Relaxed surfaces of Sr2MnTaO6 (I4/m)

Miller indices refer to the conventional cell with roughly a = 5.5 Å, c = 8.2 Å. A slab's termination, or an adsorbate's site, needn't be the most stable one. Unless it was free, the lattice is the bulk crystal's, which may come from another functional.

A (001) slab with OH added as an adsorbate (1 H, 4 Mn, 25 O, 8 Sr and 4 Ta atoms, net moment 1 μB), relaxed in r2SCAN with the first 16 atoms held:
42
Lattice="7.7028 0 0 0 7.7028 0 0 0 23.8128" pbc="T T F"
O 3.84 0.376 6.626
O 0.002 3.456 6.623
Sr 1.921 1.924 6.938
Sr 5.773 1.923 6.936
Ta 7.697 3.977 8.455
Ta 3.847 7.586 8.463
O 5.818 0.033 8.587
O 1.875 0.072 8.612
O 7.678 1.84 8.639
O 3.865 2.021 8.606
O 1.966 3.786 8.609
O 5.725 3.825 8.579
O 0.015 5.845 8.611
O 3.827 5.719 8.667
Mn 3.846 3.865 8.773
Mn 7.699 7.694 8.773
O 7.688 3.83 10.482
O 3.853 0.072 10.602
Sr 1.908 1.945 10.657
Sr 5.785 1.944 10.663
Sr 1.904 5.758 10.669
Sr 5.786 5.76 10.665
O 3.854 3.836 10.789
O 7.693 7.625 10.764
O 3.85 5.855 12.519
Mn 3.846 7.693 12.521
O 7.699 1.991 12.607
Mn 7.698 3.858 12.552
O 1.967 7.654 12.557
O 5.727 7.662 12.567
O 3.845 1.847 12.671
O 1.878 3.913 12.693
O 5.815 3.907 12.706
O 7.695 5.702 12.69
Ta 7.698 0.117 12.792
Ta 3.847 3.735 12.831
Sr 1.988 5.89 14.411
Sr 5.704 5.892 14.411
O 3.843 7.556 14.506
O 3.843 4.249 14.648
O 7.701 7.393 14.63
H 3.847 0.778 14.774

A (001) slab with O added as an adsorbate (4 Mn, 25 O, 8 Sr and 4 Ta atoms), relaxed in r2SCAN with the first 16 atoms held:
41
Lattice="7.7028 0 0 0 7.7028 0 0 0 23.8128" pbc="T T F"
O 3.84 0.376 6.626
O 0.002 3.456 6.623
Sr 1.921 1.924 6.938
Sr 5.773 1.923 6.936
Ta 7.697 3.977 8.455
Ta 3.847 7.586 8.463
O 5.818 0.033 8.587
O 1.875 0.072 8.612
O 7.678 1.84 8.639
O 3.865 2.021 8.606
O 1.966 3.786 8.609
O 5.725 3.825 8.579
O 0.015 5.845 8.611
O 3.827 5.719 8.667
Mn 3.846 3.865 8.773
Mn 7.699 7.694 8.773
O 3.859 0.079 10.49
O 7.687 3.852 10.496
Sr 1.947 1.955 10.659
Sr 5.749 1.955 10.664
Sr 1.95 5.75 10.683
Sr 5.741 5.754 10.673
O 3.853 3.865 10.806
O 7.688 7.583 10.837
Mn 3.847 0.004 12.544
O 0 1.969 12.602
Mn 7.699 3.845 12.564
O 3.856 5.855 12.627
O 3.84 1.862 12.686
O 1.874 3.904 12.7
O 5.821 3.892 12.715
O 1.963 7.641 12.703
O 5.731 7.657 12.733
Ta 7.697 0.093 12.774
O 7.693 5.703 12.832
Ta 3.846 3.74 12.866
Sr 1.929 5.777 14.482
Sr 5.768 5.769 14.483
O 3.844 4.236 14.684
O 0.008 7.505 14.773
O 0.001 6.416 15.747

A (001) slab with O added as an adsorbate (4 Mn, 25 O, 8 Sr and 4 Ta atoms), relaxed in r2SCAN with the first 16 atoms held:
41
Lattice="7.7028 0 0 0 7.7028 0 0 0 23.8128" pbc="T T F"
O 3.84 0.376 6.626
O 0.002 3.456 6.623
Sr 1.921 1.924 6.938
Sr 5.773 1.923 6.936
Ta 7.697 3.977 8.455
Ta 3.847 7.586 8.463
O 5.818 0.033 8.587
O 1.875 0.072 8.612
O 7.678 1.84 8.639
O 3.865 2.021 8.606
O 1.966 3.786 8.609
O 5.725 3.825 8.579
O 0.015 5.845 8.611
O 3.827 5.719 8.667
Mn 3.846 3.865 8.773
Mn 7.699 7.694 8.773
O 3.854 0.082 10.497
O 7.688 3.836 10.462
O 7.691 7.643 10.535
Sr 1.971 1.935 10.699
Sr 5.726 1.935 10.702
Sr 1.964 5.748 10.684
Sr 5.727 5.752 10.683
O 3.854 3.818 10.773
O 3.846 5.823 12.436
O 7.696 1.972 12.525
Mn 7.699 3.862 12.524
O 1.932 7.644 12.51
O 5.763 7.644 12.519
O 3.85 1.86 12.632
O 7.699 5.743 12.639
O 1.871 3.914 12.693
O 5.824 3.916 12.706
Mn 3.846 7.686 12.654
Ta 7.699 0.099 12.846
Ta 3.848 3.743 12.848
O 3.844 7.472 14.401
Sr 2.038 5.922 14.452
Sr 5.654 5.924 14.453
O 3.844 4.27 14.65
O 7.702 7.495 14.647

A (001) slab with O2H added as an adsorbate (1 H, 4 Mn, 26 O, 8 Sr and 4 Ta atoms, net moment 1 μB), relaxed in r2SCAN with the first 16 atoms held:
43
Lattice="7.7028 0 0 0 7.7028 0 0 0 23.8128" pbc="T T F"
O 3.84 0.376 6.626
O 0.002 3.456 6.623
Sr 1.921 1.924 6.938
Sr 5.773 1.923 6.936
Ta 7.697 3.977 8.455
Ta 3.847 7.586 8.463
O 5.818 0.033 8.587
O 1.875 0.072 8.612
O 7.678 1.84 8.639
O 3.865 2.021 8.606
O 1.966 3.786 8.609
O 5.725 3.825 8.579
O 0.015 5.845 8.611
O 3.827 5.719 8.667
Mn 3.846 3.865 8.773
Mn 7.699 7.694 8.773
O 7.685 3.827 10.482
O 3.842 0.09 10.599
Sr 1.906 1.943 10.653
Sr 5.79 1.949 10.66
Sr 1.902 5.759 10.677
Sr 5.795 5.764 10.664
O 3.853 3.815 10.788
O 0.006 7.627 10.765
O 3.91 5.852 12.498
Mn 3.845 7.694 12.511
O 5.724 0.004 12.552
O 0.049 1.989 12.615
Mn 7.7 3.857 12.554
O 1.971 7.603 12.587
O 3.766 1.848 12.721
O 5.813 3.851 12.715
O 1.874 3.971 12.69
O 7.642 5.699 12.677
Ta 7.69 0.114 12.798
Ta 3.84 3.747 12.828
Sr 5.742 5.835 14.422
Sr 1.997 5.931 14.464
O 3.927 7.498 14.476
O 3.828 4.247 14.646
O 7.669 7.374 14.624
H 3.186 1.506 14.77
O 3.099 0.668 15.263

A (001) slab with O2H added as an adsorbate (1 H, 4 Mn, 26 O, 8 Sr and 4 Ta atoms, net moment 1 μB), relaxed in r2SCAN with the first 16 atoms held:
43
Lattice="7.7028 0 0 0 7.7028 0 0 0 23.8128" pbc="T T F"
O 3.84 0.376 6.626
O 0.002 3.456 6.623
Sr 1.921 1.924 6.938
Sr 5.773 1.923 6.936
Ta 7.697 3.977 8.455
Ta 3.847 7.586 8.463
O 5.818 0.033 8.587
O 1.875 0.072 8.612
O 7.678 1.84 8.639
O 3.865 2.021 8.606
O 1.966 3.786 8.609
O 5.725 3.825 8.579
O 0.015 5.845 8.611
O 3.827 5.719 8.667
Mn 3.846 3.865 8.773
Mn 7.699 7.694 8.773
O 7.691 3.826 10.482
O 3.862 0.091 10.601
Sr 5.789 1.94 10.66
Sr 1.903 1.95 10.656
Sr 1.895 5.761 10.67
Sr 5.79 5.759 10.671
O 3.857 3.812 10.79
O 7.679 7.628 10.765
O 1.969 0.01 12.547
O 3.775 5.852 12.502
Mn 3.85 7.695 12.513
O 7.631 1.989 12.614
Mn 7.697 3.855 12.555
O 5.724 7.596 12.592
O 3.939 1.848 12.73
O 1.881 3.843 12.703
O 5.818 3.978 12.707
O 0.059 5.698 12.675
Ta 0.006 0.113 12.798
Ta 3.854 3.749 12.83
Sr 1.953 5.838 14.425
Sr 5.698 5.93 14.465
O 3.77 7.492 14.474
O 0.025 7.373 14.625
H 4.475 1.517 14.738
O 3.857 4.245 14.65
O 4.559 0.697 15.263

A (001) slab (4 Mn, 24 O, 8 Sr and 4 Ta atoms), relaxed in r2SCAN with the first 16 atoms held:
40
Lattice="7.7028 0 0 0 7.7028 0 0 0 23.8128" pbc="T T F"
O 3.84 0.376 6.626
O 0.002 3.456 6.623
Sr 1.921 1.924 6.938
Sr 5.773 1.923 6.936
Ta 7.697 3.977 8.455
Ta 3.847 7.586 8.463
O 5.818 0.033 8.587
O 1.875 0.072 8.612
O 7.678 1.84 8.639
O 3.865 2.021 8.606
O 1.966 3.786 8.609
O 5.725 3.825 8.579
O 0.015 5.845 8.611
O 3.827 5.719 8.667
Mn 3.846 3.865 8.773
Mn 7.699 7.694 8.773
O 3.854 0.077 10.494
O 7.688 3.824 10.489
Sr 1.919 1.932 10.646
Sr 5.773 1.931 10.655
Sr 1.921 5.777 10.667
Sr 5.77 5.778 10.66
O 3.856 3.883 10.823
O 7.691 7.63 10.819
Mn 3.846 0.015 12.539
Mn 7.698 3.843 12.54
O 0.001 1.989 12.647
O 3.838 1.863 12.699
O 1.875 3.913 12.71
O 5.818 3.894 12.728
O 7.689 5.687 12.706
O 3.856 5.868 12.675
O 1.967 7.647 12.706
O 5.727 7.664 12.72
Ta 7.698 0.121 12.849
Ta 3.847 3.732 12.858
Sr 1.92 5.784 14.377
Sr 5.772 5.785 14.377
O 3.841 4.251 14.691
O -0.001 7.332 14.687
